Relaxed crystal structures

NbMoH4 (P4/mmm), relaxed in r2SCAN:
{"group": "P4/mmm", "cell": {"a": 3.15, "c": 4.497}, "sites": [["Nb", "1a", 0, 0, 0], ["Mo", "1d", 0.5, 0.5, 0.5], ["H", "4i", 0, 0.5, 0.2646]]}

NbMo5 (Cmmm), relaxed in r2SCAN:
{"group": "Cmmm", "cell": {"a": 3.17, "b": 4.5, "c": 13.457}, "sites": [["Nb", "2a", 0, 0, 0], ["Mo", "4l", 0, 0.5, 0.1725], ["Mo", "4k", 0, 0, 0.3354], ["Mo", "2c", 0.5, 0, 0.5]]}

NbMo5 (P-3m1), relaxed in r2SCAN:
{"group": "P-3m1", "cell": {"a": 4.492, "c": 5.481}, "sites": [["Nb", "1a", 0, 0, 0], ["Mo", "1b", 0, 0, 0.5], ["Mo", "2d", "1/3", "2/3", 0.1693], ["Mo", "2d", "1/3", "2/3", 0.6666]]}

TiNbMo4 (P4/mmm), relaxed in PBEsol:
{"group": "P4/mmm", "cell": {"a": 3.137, "c": 9.537}, "sites": [["Ti", "1a", 0, 0, 0], ["Mo", "2h", 0.5, 0.5, 0.1697], ["Mo", "2g", 0, 0, 0.3268], ["Nb", "1d", 0.5, 0.5, 0.5]]}

HfNbMo4 (P4/mmm), relaxed in r2SCAN:
{"group": "P4/mmm", "cell": {"a": 3.199, "c": 9.856}, "sites": [["Hf", "1a", 0, 0, 0], ["Mo", "2h", 0.5, 0.5, 0.1817], ["Mo", "2g", 0, 0, 0.3314], ["Nb", "1d", 0.5, 0.5, 0.5]]}

NbMo2 (I4/mmm), relaxed in PBEsol:
{"group": "I4/mmm", "cell": {"a": 3.17, "c": 9.554}, "sites": [["Nb", "2a", 0, 0, 0], ["Mo", "4e", 0, 0, 0.3297]]}

ZrNbMo4 (P4/mmm), relaxed in r2SCAN:
{"group": "P4/mmm", "cell": {"a": 3.203, "c": 9.912}, "sites": [["Zr", "1a", 0, 0, 0], ["Mo", "2h", 0.5, 0.5, 0.1836], ["Mo", "2g", 0, 0, 0.3323], ["Nb", "1d", 0.5, 0.5, 0.5]]}

HfNbMo4 (P4mm), relaxed in r2SCAN:
{"group": "P4mm", "cell": {"a": 3.207, "c": 9.782}, "sites": [["Hf", "1a", 0, 0, 0], ["Mo", "1b", 0.5, 0.5, 0.1782], ["Nb", "1a", 0, 0, 0.3376], ["Mo", "1b", 0.5, 0.5, 0.5054], ["Mo", "1a", 0, 0, 0.6655], ["Mo", "1b", 0.5, 0.5, 0.8191]]}

HfNbWMo3 (P4mm), relaxed in r2SCAN:
{"group": "P4mm", "cell": {"a": 3.202, "c": 9.857}, "sites": [["Hf", "1a", 0, 0, 0], ["Mo", "1b", 0.5, 0.5, 0.1803], ["W", "1a", 0, 0, 0.3304], ["Nb", "1b", 0.5, 0.5, 0.5006], ["Mo", "1a", 0, 0, 0.6686], ["Mo", "1b", 0.5, 0.5, 0.8181]]}

HfNbMo4 (Cmmm), no spin, relaxed in r2SCAN:
{"group": "Cmmm", "cell": {"a": 4.52, "b": 9.827, "c": 4.536}, "sites": [["Hf", "2a", 0, 0, 0], ["Nb", "2c", 0.5, 0, 0.5], ["Mo", "4i", 0, 0.324, 0], ["Mo", "4j", 0, 0.1743, 0.5]]}

HfNbMo4 (C2/m), relaxed in r2SCAN:
{"group": "C2/m", "cell": {"a": 10.327, "b": 3.202, "c": 6.405, "beta": 108.07}, "sites": [["Hf", "2a", 0, 0, 0], ["Nb", "2c", 0, 0, 0.5], ["Mo", "4i", 0.3249, 0, 0.1658], ["Mo", "4i", 0.3253, 0, 0.6591]]}

HfNbMo4 (F-43m), relaxed in r2SCAN:
{"group": "F-43m", "cell": {"a": 7.491}, "sites": [["Hf", "4a", 0, 0, 0], ["Nb", "4c", 0.25, 0.25, 0.25], ["Mo", "16e", 0.6248, 0.6248, 0.6248]]}
